Relaxed structures from a DFT study of the reaction O-SiMe2(NMe2)* + N2H4 → O-SiMe2(NHNH2)* + HNMe2 (co-reactant's ligand exchange; following O-H* + SiMe2(NMe2)2 → O-SiMe2(NMe2)* + HNMe2; the grafted Si is bonded to one O of the surface) on α-cristobalite SiO2(101) with 4.9 single silanols per nm²

They can include metastable forms and reference structures, such as a clean host or a free molecule. Learned potentials proposed many of the starting structures, and made any amorphous part.

A slab (C4H31N3O64Si33), relaxed in r2SCAN+rVV10 with the first 40 atoms held:
135
Lattice="12.8567 0 0 -2.0524 12.6918 0 0 0 25" pbc="T T F"
H 7.08 2.814 6
H 3.353 5.987 6
H -0.375 9.16 6
H 8.755 12.333 6
H 1.73 0.184 6.474
H 10.859 3.357 6.474
H 7.132 6.53 6.474
H 3.405 9.703 6.474
O 5.86 1.102 7.332
O 2.133 4.275 7.332
O 11.262 7.448 7.332
O 7.535 10.621 7.332
Si 6.589 2.542 7.355
Si 2.862 5.715 7.355
Si -0.866 8.888 7.355
Si 8.264 12.061 7.355
Si 2.254 0.295 7.843
O 9.267 0.518 7.774
Si 11.383 3.467 7.843
O 5.539 3.691 7.774
Si 7.656 6.64 7.843
O 1.812 6.864 7.774
Si 3.929 9.813 7.843
O 10.941 10.037 7.774
O 0 2.816 7.898
O 9.129 5.989 7.898
O 5.402 9.162 7.898
O 1.675 12.335 7.898
Si 5.232 0.017 8.345
O 2.383 1.84 8.29
Si 1.505 3.19 8.345
O 11.512 5.013 8.29
Si 10.634 6.363 8.345
O 7.785 8.186 8.29
Si 6.907 9.536 8.345
O 4.058 11.358 8.29
O 7.806 2.577 8.414
O 4.078 5.75 8.414
O 0.351 8.923 8.414
O 9.481 12.096 8.414
Si 9.101 1.72 8.845
Si 5.379 4.89 8.849
O 10.408 2.672 8.864
O 6.678 5.849 8.864
Si 1.651 8.068 8.864
O 2.957 9.018 8.862
Si 10.775 11.24 8.853
O -0.772 12.187 8.866
O 5.288 0.636 9.828
O 1.554 3.802 9.837
O 10.67 7.001 9.826
O 6.914 10.168 9.83
O 8.86 1.152 10.334
O 5.198 4.28 10.333
O 1.472 7.556 10.393
O 10.53 10.698 10.356
O 0.067 2.153 11.243
O 9.199 5.337 11.22
O 1.767 11.658 11.239
Si 4.605 0.381 11.259
Si 0.89 3.544 11.281
Si 10.002 6.743 11.265
O 5.463 8.533 11.286
Si 6.26 9.942 11.283
O 3.582 1.597 11.546
O -0.103 4.779 11.595
O 8.992 7.953 11.611
O 5.263 11.162 11.628
Si 9.389 1.357 11.846
Si 5.67 4.507 11.864
Si 1.915 7.745 11.946
Si 11.031 10.886 11.883
O 10.845 0.693 12
O -0.352 10.257 12.032
O 7.146 3.912 12.132
O 9.543 2.92 12.23
O 5.761 6.079 12.196
O 3.39 7.142 12.2
O -1.706 12.434 12.335
O 5.743 0.412 12.411
Si 12.357 1.13 12.376
O 2.039 3.526 12.425
Si 8.695 4.288 12.355
O 11.154 6.725 12.401
Si 4.956 7.462 12.397
O 1.988 9.295 12.413
O 7.439 9.946 12.391
Si 1.159 10.689 12.399
Si 3.389 2.686 12.73
O 8.343 0.622 12.835
O 4.624 3.726 12.818
Si -0.368 5.875 12.754
Si 8.749 9.077 12.751
Si 5.043 12.286 12.769
O 0.869 6.912 12.866
O 10.018 10.074 12.857
O 12.484 1.852 13.812
O 8.927 4.968 13.823
O 1.219 11.502 13.802
O 5.229 8.037 13.891
H 3.303 0.901 14.01
O 3.261 1.864 14.134
H 9.84 4.937 14.143
H 6.153 8.191 14.133
H -0.439 4.163 14.182
O -0.689 5.098 14.152
O 8.403 8.346 14.17
O 4.868 11.568 14.196
H 8.709 7.438 14.276
H 0.057 1.265 14.539
H 1.912 11.276 14.546
H 3.567 9.181 14.944
H -0.472 12.536 15.085
H 5.329 1.313 15.484
H 1.878 9.063 15.462
N 0.877 0.382 15.592
C 2.86 9.472 15.718
Si 4.329 11.772 15.728
N 2.774 10.938 15.813
H 7.048 1.421 15.852
H 2.206 1.795 15.954
C 6.128 0.878 16.089
H -1.673 12.384 16.148
N 1.609 1.221 16.55
H 5.754 9.936 16.541
H 3.178 9.025 16.668
H 0.894 10.868 16.74
H 6.516 11.5 16.816
H 0.911 1.871 16.903
C 5.565 10.966 16.851
C 1.871 11.334 16.899
H 1.724 12.413 16.915
H 5.898 1.063 17.14
H 2.237 11.009 17.882
H 5.226 10.951 17.89

A slab (C4H31N3O64Si33), relaxed in r2SCAN+rVV10 with the first 40 atoms held:
135
Lattice="12.8567 0 0 -2.0524 12.6918 0 0 0 25" pbc="T T F"
H 7.08 2.814 6
H 3.353 5.987 6
H -0.375 9.16 6
H 8.755 12.333 6
H 1.73 0.184 6.474
H 10.859 3.357 6.474
H 7.132 6.53 6.474
H 3.405 9.703 6.474
O 5.86 1.102 7.332
O 2.133 4.275 7.332
O 11.262 7.448 7.332
O 7.535 10.621 7.332
Si 6.589 2.542 7.355
Si 2.862 5.715 7.355
Si -0.866 8.888 7.355
Si 8.264 12.061 7.355
Si 2.254 0.295 7.843
O 9.267 0.518 7.774
Si 11.383 3.467 7.843
O 5.539 3.691 7.774
Si 7.656 6.64 7.843
O 1.812 6.864 7.774
Si 3.929 9.813 7.843
O 10.941 10.037 7.774
O 0 2.816 7.898
O 9.129 5.989 7.898
O 5.402 9.162 7.898
O 1.675 12.335 7.898
Si 5.232 0.017 8.345
O 2.383 1.84 8.29
Si 1.505 3.19 8.345
O 11.512 5.013 8.29
Si 10.634 6.363 8.345
O 7.785 8.186 8.29
Si 6.907 9.536 8.345
O 4.058 11.358 8.29
O 7.806 2.577 8.414
O 4.078 5.75 8.414
O 0.351 8.923 8.414
O 9.481 12.096 8.414
Si 9.106 1.721 8.846
Si 10.775 11.237 8.845
O 10.409 2.676 8.864
Si 5.379 4.89 8.852
O 6.679 5.849 8.863
Si 1.651 8.066 8.859
O 2.954 9.021 8.863
O -0.775 12.189 8.868
O 5.227 0.636 9.837
O 1.539 3.837 9.818
O 10.679 7.018 9.818
O 6.93 10.173 9.826
O 8.915 1.147 10.341
O 5.214 4.288 10.343
O 10.525 10.654 10.331
O 1.476 7.513 10.37
O 9.246 5.353 11.229
Si 4.614 0.426 11.317
O 0.149 2.18 11.301
Si 0.913 3.604 11.279
Si 10.027 6.769 11.265
O 5.494 8.554 11.304
Si 6.288 9.962 11.287
O 1.789 11.699 11.367
O -0.124 4.799 11.606
O 9.009 7.973 11.613
O 5.301 11.19 11.622
O 3.608 1.644 11.663
Si 9.461 1.364 11.848
Si 11.085 10.843 11.832
Si 5.728 4.523 11.862
Si 1.965 7.71 11.906
O 10.923 0.709 12.03
O -0.312 10.185 11.955
O 7.202 3.912 12.107
O 3.436 7.087 12.13
O 9.606 2.931 12.216
O 5.84 6.099 12.179
O -1.628 12.397 12.244
O 2.067 9.264 12.33
O 5.821 0.477 12.395
Si 12.459 1.098 12.371
O 2.093 3.663 12.379
Si 8.747 4.291 12.352
O 11.185 6.786 12.395
Si 4.985 7.453 12.384
O 7.476 9.978 12.389
Si 1.181 10.619 12.42
O 8.422 0.627 12.841
Si 3.407 2.802 12.784
Si -0.352 5.92 12.752
Si 8.779 9.1 12.75
Si 5.096 12.321 12.761
O 4.7 3.765 12.853
O 0.921 6.908 12.855
O 10.061 10.093 12.856
O 8.97 4.953 13.828
O -0.177 1.705 13.858
O 5.189 8.013 13.894
O 1.108 11.23 13.904
H 9.883 4.933 14.147
O -0.713 5.191 14.167
H 6.098 8.186 14.171
O 8.442 8.399 14.183
O 4.911 11.603 14.186
O 3.168 2.175 14.264
H -0.293 4.342 14.342
H 8.781 7.509 14.328
H 2.279 1.815 14.375
H 12.481 0.979 14.548
H 1.878 11.238 14.567
H 10.12 11.501 14.75
H 3.657 9.289 15.115
H -0.598 11.671 15.083
H 5.273 1.411 15.313
N 10.356 12.251 15.398
H 7.012 1.627 15.515
H 1.998 9.18 15.722
Si 4.385 11.953 15.701
C 6.142 1.079 15.886
C 2.982 9.624 15.902
N 2.867 11.09 15.891
N -1.156 11.942 15.896
H 1.288 0.146 16.175
H 9.734 12.112 16.188
H 5.916 10.267 16.657
H 6.593 11.891 16.776
H 5.994 1.371 16.927
H 3.352 9.252 16.866
H 1.014 11.066 16.885
C 5.674 11.309 16.873
H 1.841 12.632 16.895
C 1.989 11.554 16.97
H 5.35 11.374 17.914
H 2.394 11.324 17.965

A slab (C4H31N3O64Si33), relaxed in r2SCAN+rVV10 with the first 40 atoms held:
135
Lattice="12.8567 0 0 -2.0524 12.6918 0 0 0 25" pbc="T T F"
H 7.08 2.814 6
H 3.353 5.987 6
H -0.375 9.16 6
H 8.755 12.333 6
H 1.73 0.184 6.474
H 10.859 3.357 6.474
H 7.132 6.53 6.474
H 3.405 9.703 6.474
O 5.86 1.102 7.332
O 2.133 4.275 7.332
O 11.262 7.448 7.332
O 7.535 10.621 7.332
Si 6.589 2.542 7.355
Si 2.862 5.715 7.355
Si -0.866 8.888 7.355
Si 8.264 12.061 7.355
Si 2.254 0.295 7.843
O 9.267 0.518 7.774
Si 11.383 3.467 7.843
O 5.539 3.691 7.774
Si 7.656 6.64 7.843
O 1.812 6.864 7.774
Si 3.929 9.813 7.843
O 10.941 10.037 7.774
O 0 2.816 7.898
O 9.129 5.989 7.898
O 5.402 9.162 7.898
O 1.675 12.335 7.898
Si 5.232 0.017 8.345
O 2.383 1.84 8.29
Si 1.505 3.19 8.345
O 11.512 5.013 8.29
Si 10.634 6.363 8.345
O 7.785 8.186 8.29
Si 6.907 9.536 8.345
O 4.058 11.358 8.29
O 7.806 2.577 8.414
O 4.078 5.75 8.414
O 0.351 8.923 8.414
O 9.481 12.096 8.414
Si 9.103 1.72 8.847
Si 5.382 4.893 8.839
O 10.408 2.672 8.864
O 6.679 5.852 8.863
Si 1.651 8.066 8.86
O 2.954 9.021 8.862
Si 10.775 11.238 8.851
O -0.773 12.187 8.866
O 5.218 0.63 9.846
O 1.557 3.813 9.83
O 10.681 7.01 9.822
O 6.934 10.18 9.822
O 8.872 1.153 10.34
O 5.223 4.266 10.316
O 10.529 10.674 10.344
O 1.485 7.508 10.372
O 0.105 2.134 11.236
O 9.249 5.328 11.22
Si 4.606 0.401 11.324
Si 0.889 3.544 11.27
Si 10.028 6.746 11.266
O 5.447 8.571 11.259
Si 6.275 9.96 11.273
O 1.773 11.679 11.348
O -0.131 4.758 11.583
O 9.001 7.94 11.616
O 5.294 11.191 11.611
O 3.605 1.618 11.706
Si 9.428 1.346 11.846
Si 5.736 4.545 11.821
Si 1.953 7.693 11.916
Si 11.058 10.852 11.863
O 10.883 0.68 11.983
O -0.334 10.2 11.99
O 7.191 3.914 12.116
O 5.858 6.124 12.098
O 9.585 2.91 12.231
O 3.434 7.089 12.162
Si 4.991 7.461 12.35
O -1.665 12.402 12.296
O 5.798 0.445 12.42
Si 12.402 1.098 12.363
O 2.04 3.574 12.411
Si 8.743 4.279 12.351
O 11.186 6.744 12.398
O 2.033 9.246 12.351
O 7.448 9.937 12.386
Si 1.168 10.617 12.424
Si -0.353 5.864 12.743
Si 8.762 9.073 12.748
Si 3.416 2.815 12.777
O 4.669 3.836 12.803
O 0.915 6.862 12.848
O 10.036 10.062 12.848
Si 5.081 12.294 12.772
O 8.393 0.615 12.852
O 12.549 1.786 13.811
O 8.965 4.953 13.824
O 5.271 7.998 13.857
O 1.161 11.264 13.898
H 9.88 4.931 14.142
O -0.689 5.096 14.144
H 6.195 8.154 14.094
H -0.412 4.17 14.197
O 8.408 8.351 14.17
O 4.896 11.545 14.183
O 3.295 2.257 14.311
H 8.74 7.454 14.293
H 0.212 1.185 14.484
H 1.91 11.116 14.568
H 4.057 2.506 14.842
H -0.126 12.682 14.887
H 3.71 9.073 14.988
N 1.118 0.32 15.417
H 5.169 1.05 15.494
H 2.025 8.914 15.505
H 6.882 1.426 15.746
Si 4.383 11.697 15.73
C 2.997 9.344 15.765
H -1.321 12.168 15.832
N 2.877 10.804 15.867
C 6.057 0.789 16.074
H 2.095 1.896 16.051
N 1.647 1.118 16.528
H 5.941 9.959 16.504
H 3.326 8.898 16.712
H 1.01 10.66 16.803
C 5.701 10.978 16.817
H 6.618 11.566 16.752
H 0.826 1.532 16.962
C 1.965 11.174 16.952
H 1.761 12.244 16.954
H 5.857 0.997 17.126
H 2.349 10.879 17.939
H 5.393 10.946 17.865

A slab (C4H31N3O64Si33), relaxed in r2SCAN+rVV10 with the first 40 atoms held:
135
Lattice="12.8567 0 0 -2.0524 12.6918 0 0 0 25" pbc="T T F"
H 7.08 2.814 6
H 3.353 5.987 6
H -0.375 9.16 6
H 8.755 12.333 6
H 1.73 0.184 6.474
H 10.859 3.357 6.474
H 7.132 6.53 6.474
H 3.405 9.703 6.474
O 5.86 1.102 7.332
O 2.133 4.275 7.332
O 11.262 7.448 7.332
O 7.535 10.621 7.332
Si 6.589 2.542 7.355
Si 2.862 5.715 7.355
Si -0.866 8.888 7.355
Si 8.264 12.061 7.355
Si 2.254 0.294 7.843
O 9.266 0.518 7.774
Si 11.383 3.467 7.843
O 5.539 3.691 7.774
Si 7.656 6.64 7.843
O 1.812 6.864 7.774
Si 3.929 9.813 7.843
O 10.942 10.037 7.774
O 0 2.816 7.898
O 9.129 5.989 7.898
O 5.402 9.162 7.898
O 1.675 12.335 7.898
Si 5.232 0.017 8.345
O 2.383 1.84 8.29
Si 1.505 3.19 8.345
O 11.512 5.013 8.29
Si 10.634 6.363 8.345
O 7.785 8.186 8.29
Si 6.907 9.536 8.345
O 4.058 11.358 8.29
O 7.806 2.577 8.414
O 4.078 5.75 8.414
O 0.351 8.923 8.414
O 9.48 12.096 8.414
Si 9.1 1.719 8.843
O 10.409 2.669 8.866
Si 5.381 4.89 8.85
O 6.678 5.85 8.865
Si 1.652 8.07 8.862
O 2.957 9.018 8.862
Si 10.775 11.238 8.853
O -0.775 12.19 8.864
O 5.314 0.65 9.82
O 10.665 7.024 9.811
O 6.924 10.166 9.83
O 1.502 3.783 9.859
O 8.845 1.141 10.323
O 5.212 4.286 10.341
O 10.542 10.672 10.347
O 1.483 7.55 10.388
Si 4.629 0.367 11.242
O 9.252 5.319 11.21
Si 10.005 6.752 11.249
O 1.784 11.652 11.178
Si 0.899 3.559 11.343
O 5.503 8.516 11.296
Si 6.285 9.934 11.288
O 0.106 2.158 11.397
O 3.602 1.583 11.53
O 8.961 7.932 11.6
O 5.275 11.144 11.629
O -0.063 4.794 11.736
Si 9.408 1.33 11.825
O 10.852 0.635 11.93
Si 5.717 4.499 11.865
Si 1.953 7.76 11.929
Si 11.062 10.852 11.87
O -0.314 10.231 12
O 7.197 3.912 12.117
O 9.583 2.892 12.202
O 5.787 6.065 12.225
O 3.418 7.128 12.181
Si 8.754 4.267 12.344
O -1.682 12.401 12.306
O 5.757 0.391 12.403
Si 12.334 1.059 12.425
O 2.111 3.539 12.442
O 11.171 6.786 12.361
Si 4.981 7.451 12.403
O 2.056 9.314 12.372
O 7.463 9.953 12.395
Si 1.194 10.688 12.351
Si 3.451 2.66 12.719
Si 8.764 9.062 12.746
O 8.359 0.614 12.825
O 4.69 3.692 12.826
Si -0.367 5.972 12.816
O 10.056 10.026 12.838
Si 5.064 12.275 12.763
O 0.91 6.968 12.881
O 1.261 11.526 13.735
O 8.996 4.935 13.813
O 12.216 1.606 13.923
O 5.222 8.029 13.903
H 3.214 0.891 14.027
O 3.308 1.855 14.133
H 9.91 4.912 14.136
H 6.142 8.195 14.152
O 8.408 8.337 14.165
O 4.899 11.564 14.196
O -0.754 5.391 14.274
H 8.753 7.446 14.293
H 1.827 4.14 14.433
H 0.051 2.058 14.471
H 1.939 11.33 14.471
H -0.019 4.996 14.813
H 3.554 9.23 15.028
H 5.431 1.379 15.426
N 1.419 4.167 15.364
H 1.846 9.185 15.492
N 1.052 2.816 15.681
Si 4.373 11.82 15.722
H 7.156 1.452 15.781
H 1.88 2.237 15.795
C 2.833 9.566 15.773
N 2.799 11.035 15.825
C 6.224 0.943 16.04
H 2.137 4.513 15.995
H 0.517 2.833 16.54
H 5.733 9.96 16.589
H 0.87 11.097 16.642
H 3.104 9.134 16.745
C 1.864 11.503 16.847
H 6.566 11.498 16.789
H 1.798 12.591 16.828
C 5.593 11.008 16.86
H 6.01 1.162 17.088
H 5.27 11.049 17.904
H 2.155 11.186 17.858

A slab (C4H27NO64Si33), relaxed in r2SCAN+rVV10 with the first 40 atoms held:
129
Lattice="12.8567 0 0 -2.0524 12.6918 0 0 0 25" pbc="T T F"
H 7.08 2.814 6
H 3.353 5.987 6
H -0.375 9.16 6
H 8.755 12.333 6
H 1.73 0.184 6.474
H 10.859 3.357 6.474
H 7.132 6.53 6.474
H 3.405 9.703 6.474
O 5.86 1.102 7.332
O 2.133 4.275 7.332
O 11.262 7.448 7.332
O 7.535 10.621 7.332
Si 6.589 2.542 7.355
Si 2.862 5.715 7.355
Si -0.866 8.888 7.355
Si 8.264 12.061 7.355
Si 2.254 0.294 7.843
O 9.266 0.518 7.774
Si 11.383 3.467 7.843
O 5.539 3.691 7.774
Si 7.656 6.64 7.843
O 1.812 6.864 7.774
Si 3.929 9.813 7.843
O 10.942 10.037 7.774
O 0 2.816 7.898
O 9.129 5.989 7.898
O 5.402 9.162 7.898
O 1.675 12.335 7.898
Si 5.232 0.017 8.345
O 2.383 1.84 8.29
Si 1.505 3.19 8.345
O 11.512 5.013 8.29
Si 10.634 6.363 8.345
O 7.785 8.186 8.29
Si 6.907 9.536 8.345
O 4.058 11.358 8.29
O 7.806 2.577 8.414
O 4.078 5.75 8.414
O 0.351 8.923 8.414
O 9.48 12.096 8.414
Si 9.108 1.722 8.842
Si 10.773 11.238 8.846
O 10.409 2.678 8.863
Si 5.379 4.89 8.853
O 6.679 5.849 8.863
Si 1.65 8.065 8.858
O 2.953 9.02 8.865
O -0.773 12.185 8.868
O 5.29 0.655 9.815
O 1.56 3.792 9.848
O 10.679 7.011 9.818
O 6.853 10.176 9.84
O 8.941 1.131 10.332
O 5.209 4.293 10.344
O 10.497 10.667 10.329
O 1.464 7.503 10.363
O 9.253 5.297 11.193
O 1.84 11.631 11.235
Si 4.639 0.375 11.255
O 0.166 2.072 11.25
Si 0.938 3.496 11.305
Si 10.029 6.717 11.258
O 5.549 8.481 11.342
Si 6.292 9.918 11.338
O 3.589 1.558 11.573
O 8.999 7.897 11.629
O -0.09 4.687 11.671
Si 9.47 1.338 11.844
O -0.287 10.146 11.837
Si 11.094 10.788 11.825
O 5.267 11.067 11.842
Si 5.717 4.476 11.872
Si 1.961 7.669 11.9
O 10.928 0.686 12.069
O 7.2 3.871 12.094
O 3.436 7.05 12.092
O 9.609 2.901 12.227
Si 8.745 4.26 12.335
O 5.81 6.033 12.268
O 2.053 9.22 12.343
Si 1.199 10.585 12.302
O -1.604 12.336 12.281
O 5.805 0.451 12.363
Si 12.472 1.027 12.363
O 11.2 6.706 12.372
Si 4.974 7.41 12.42
O 7.535 9.954 12.373
O 2.078 3.467 12.462
O 8.418 0.594 12.803
Si 3.439 2.639 12.775
O 4.699 3.654 12.825
Si -0.341 5.854 12.765
O 0.931 6.845 12.84
Si 8.806 9.041 12.76
O 10.119 9.986 12.835
Si 5.067 12.326 12.843
O -0.215 1.685 13.848
O 8.956 4.948 13.8
O 1.207 11.248 13.781
O 5.098 7.989 13.926
H 0.974 12.18 13.861
H 9.863 4.919 14.139
H 0.666 1.622 14.233
O 3.248 1.848 14.179
O -0.724 5.186 14.204
O 8.451 8.348 14.189
H 8.739 7.438 14.315
H 5.981 8.193 14.252
H -0.299 4.352 14.425
O 4.817 11.934 14.387
H 4.046 1.48 14.658
H 7.576 2.358 14.898
H 8.903 1.309 15.385
C 7.896 1.635 15.652
Si 6.766 0.165 15.753
H 2.254 11.507 15.927
N 5.113 0.77 15.959
H 5.59 2.796 16.339
H 3.155 0.083 16.351
C 2.137 12.44 16.477
H 7.954 2.153 16.611
C 5.005 1.988 16.776
H 3.961 2.309 16.808
H 4.58 10.81 17.128
H 6.22 11.449 17.082
C 5.167 11.729 17.155
H 2.299 12.251 17.546
H 5.337 1.831 17.813
H 5.014 12.204 18.127

A slab (C2H24N2O64Si33), relaxed in r2SCAN+rVV10 with the first 40 atoms held:
125
Lattice="12.8567 0 0 -2.0524 12.6918 0 0 0 25" pbc="T T F"
H 7.08 2.814 6
H 3.353 5.987 6
H -0.375 9.16 6
H 8.755 12.333 6
H 1.73 0.184 6.474
H 10.859 3.357 6.474
H 7.132 6.53 6.474
H 3.405 9.703 6.474
O 5.86 1.102 7.332
O 2.133 4.275 7.332
O 11.262 7.448 7.332
O 7.535 10.621 7.332
Si 6.589 2.542 7.355
Si 2.862 5.715 7.355
Si -0.866 8.888 7.355
Si 8.264 12.061 7.355
Si 2.254 0.295 7.843
O 9.267 0.518 7.774
Si 11.383 3.467 7.843
O 5.539 3.691 7.774
Si 7.656 6.64 7.843
O 1.812 6.864 7.774
Si 3.929 9.813 7.843
O 10.941 10.037 7.774
O 0 2.816 7.898
O 9.129 5.989 7.898
O 5.402 9.162 7.898
O 1.675 12.335 7.898
Si 5.232 0.017 8.345
O 2.383 1.84 8.29
Si 1.505 3.19 8.345
O 11.512 5.013 8.29
Si 10.634 6.363 8.345
O 7.785 8.186 8.29
Si 6.907 9.536 8.345
O 4.058 11.358 8.29
O 7.806 2.577 8.414
O 4.078 5.75 8.414
O 0.351 8.923 8.414
O 9.481 12.096 8.414
Si 9.108 1.722 8.848
O 10.408 2.679 8.862
Si 5.378 4.891 8.853
O 6.679 5.849 8.863
Si 1.648 8.066 8.852
O 2.954 9.017 8.865
Si 10.778 11.238 8.852
O -0.774 12.191 8.864
O 5.256 0.633 9.835
O 1.536 3.838 9.82
O 10.662 7.015 9.819
O 6.912 10.16 9.833
O 8.94 1.153 10.349
O 5.194 4.307 10.349
O 10.557 10.671 10.348
O 1.439 7.495 10.35
O 0.111 2.153 11.233
O 9.169 5.377 11.214
Si 4.602 0.401 11.29
Si 0.873 3.581 11.262
Si 9.98 6.778 11.255
O 5.454 8.56 11.326
Si 6.26 9.967 11.293
O 1.749 11.687 11.296
O 3.59 1.625 11.602
O -0.163 4.774 11.596
O 8.977 7.991 11.597
O 5.279 11.206 11.613
Si 9.425 1.401 11.873
Si 5.668 4.529 11.883
Si 1.912 7.687 11.886
Si 11.069 10.861 11.873
O -0.322 10.223 12.048
O 10.887 0.777 12.141
O 7.142 3.926 12.141
O 3.382 7.059 12.108
O 9.553 2.974 12.22
O 5.777 6.101 12.233
O 2.038 9.24 12.307
O -1.655 12.424 12.266
O 5.762 0.443 12.417
Si 12.442 1.121 12.376
O 2.033 3.614 12.389
Si 8.686 4.328 12.356
O 11.137 6.762 12.387
Si 4.917 7.458 12.388
O 7.438 9.977 12.402
Si 1.204 10.63 12.406
Si 3.353 2.746 12.745
Si -0.402 5.895 12.74
O 8.357 0.67 12.833
O 4.621 3.748 12.841
O 0.868 6.893 12.839
Si 8.751 9.104 12.754
O 10.028 10.091 12.846
Si 5.066 12.321 12.772
O -0.179 1.813 13.835
O 8.916 5.012 13.82
O 5.036 8.043 13.905
O 1.379 11.284 13.869
H 9.826 4.98 14.149
H 0.729 1.772 14.167
O 2.999 2.025 14.162
O -0.749 5.166 14.156
H 5.918 8.313 14.189
O 8.414 8.374 14.17
O 4.929 11.59 14.186
H 3.408 1.168 14.334
H -0.407 4.274 14.285
H 8.703 7.46 14.275
H 1.924 10.745 14.527
H 3.218 9.026 14.764
N 2.852 9.662 15.472
H 5.721 1.218 15.581
Si 4.637 11.635 15.804
H 2.421 12.682 15.864
C 5.481 0.31 16.14
H 2.208 9.142 16.059
N 3.939 10.129 16.281
H 8.781 0.054 16.444
H 6.937 11 16.42
H 4.556 9.375 16.559
C 6.248 11.8 16.703
H 5.461 0.562 17.202
H 6.117 11.775 17.787

A slab (C2H24N2O64Si33), relaxed in r2SCAN+rVV10 with the first 40 atoms held:
125
Lattice="12.8567 0 0 -2.0524 12.6918 0 0 0 25" pbc="T T F"
H 7.08 2.814 6
H 3.353 5.987 6
H -0.375 9.16 6
H 8.755 12.333 6
H 1.73 0.184 6.474
H 10.859 3.357 6.474
H 7.132 6.53 6.474
H 3.405 9.703 6.474
O 5.86 1.102 7.332
O 2.133 4.275 7.332
O 11.262 7.448 7.332
O 7.535 10.621 7.332
Si 6.589 2.542 7.355
Si 2.862 5.715 7.355
Si -0.866 8.888 7.355
Si 8.264 12.061 7.355
Si 2.254 0.295 7.843
O 9.267 0.518 7.774
Si 11.383 3.467 7.843
O 5.539 3.691 7.774
Si 7.656 6.64 7.843
O 1.812 6.864 7.774
Si 3.929 9.813 7.843
O 10.941 10.037 7.774
O 0 2.816 7.898
O 9.129 5.989 7.898
O 5.402 9.162 7.898
O 1.675 12.335 7.898
Si 5.232 0.017 8.345
O 2.383 1.84 8.29
Si 1.505 3.19 8.345
O 11.512 5.013 8.29
Si 10.634 6.363 8.345
O 7.785 8.186 8.29
Si 6.907 9.536 8.345
O 4.058 11.358 8.29
O 7.806 2.577 8.414
O 4.078 5.75 8.414
O 0.351 8.923 8.414
O 9.481 12.096 8.414
Si 9.11 1.721 8.85
Si 10.774 11.238 8.846
O 10.408 2.68 8.862
Si 5.379 4.891 8.85
O 6.679 5.85 8.862
Si 1.65 8.064 8.853
O 2.951 9.022 8.865
O -0.772 12.185 8.868
O 1.535 3.85 9.812
O 10.675 7.022 9.815
O 6.921 10.172 9.827
O 5.22 0.609 9.853
O 5.211 4.29 10.34
O 10.514 10.661 10.33
O 8.96 1.152 10.353
O 1.462 7.486 10.351
O 0.161 2.137 11.235
O 9.198 5.373 11.207
Si 4.623 0.448 11.346
Si 0.889 3.584 11.258
Si 10 6.777 11.252
O 5.448 8.587 11.308
Si 6.275 9.977 11.29
O 1.778 11.729 11.45
O -0.172 4.758 11.593
O 8.989 7.983 11.592
O 5.312 11.228 11.62
O 3.627 1.676 11.671
Si 11.06 10.834 11.839
Si 9.472 1.402 11.871
Si 5.704 4.55 11.861
Si 1.945 7.67 11.887
O -0.335 10.158 11.942
O 10.935 0.778 12.133
O 7.171 3.925 12.133
O 3.42 7.064 12.115
O 9.591 2.976 12.214
O 5.837 6.129 12.155
O -1.623 12.388 12.24
Si 8.716 4.324 12.348
O 2.035 9.231 12.299
O 5.828 0.492 12.429
Si 12.496 1.1 12.372
O 2.05 3.653 12.373
O 11.158 6.768 12.383
Si 4.96 7.468 12.38
O 7.458 9.974 12.393
Si 1.158 10.582 12.393
Si -0.387 5.888 12.734
O 8.416 0.674 12.847
Si 3.375 2.824 12.802
O 4.658 3.819 12.85
O 0.895 6.87 12.829
Si 8.761 9.092 12.752
O 10.047 10.073 12.847
Si 5.116 12.337 12.782
O -0.105 1.762 13.838
O 8.945 5.004 13.816
O 5.137 8.015 13.895
O 1.164 11.166 13.918
H 9.858 4.976 14.137
H 0.809 1.746 14.161
O 3.051 2.205 14.25
O -0.75 5.178 14.156
H 6.035 8.227 14.177
O 8.427 8.357 14.166
O 4.976 11.626 14.208
H -0.338 4.327 14.34
H 8.71 7.44 14.262
H 0.733 10.621 14.581
H 3.858 2.028 14.842
H 5.993 1.754 14.914
H 2.16 12.563 15.227
H 2.972 9.696 15.412
N 5.238 1.553 15.569
N 5.04 0.144 15.746
Si 4.315 11.727 15.717
H 4.477 9.326 16.218
C 3.667 10.056 16.171
H 8.074 0.649 16.496
H 5.482 1.966 16.461
C 5.642 12.375 16.84
H 6.489 11.687 16.852
H 3.16 10.075 17.137
H 5.286 12.493 17.866
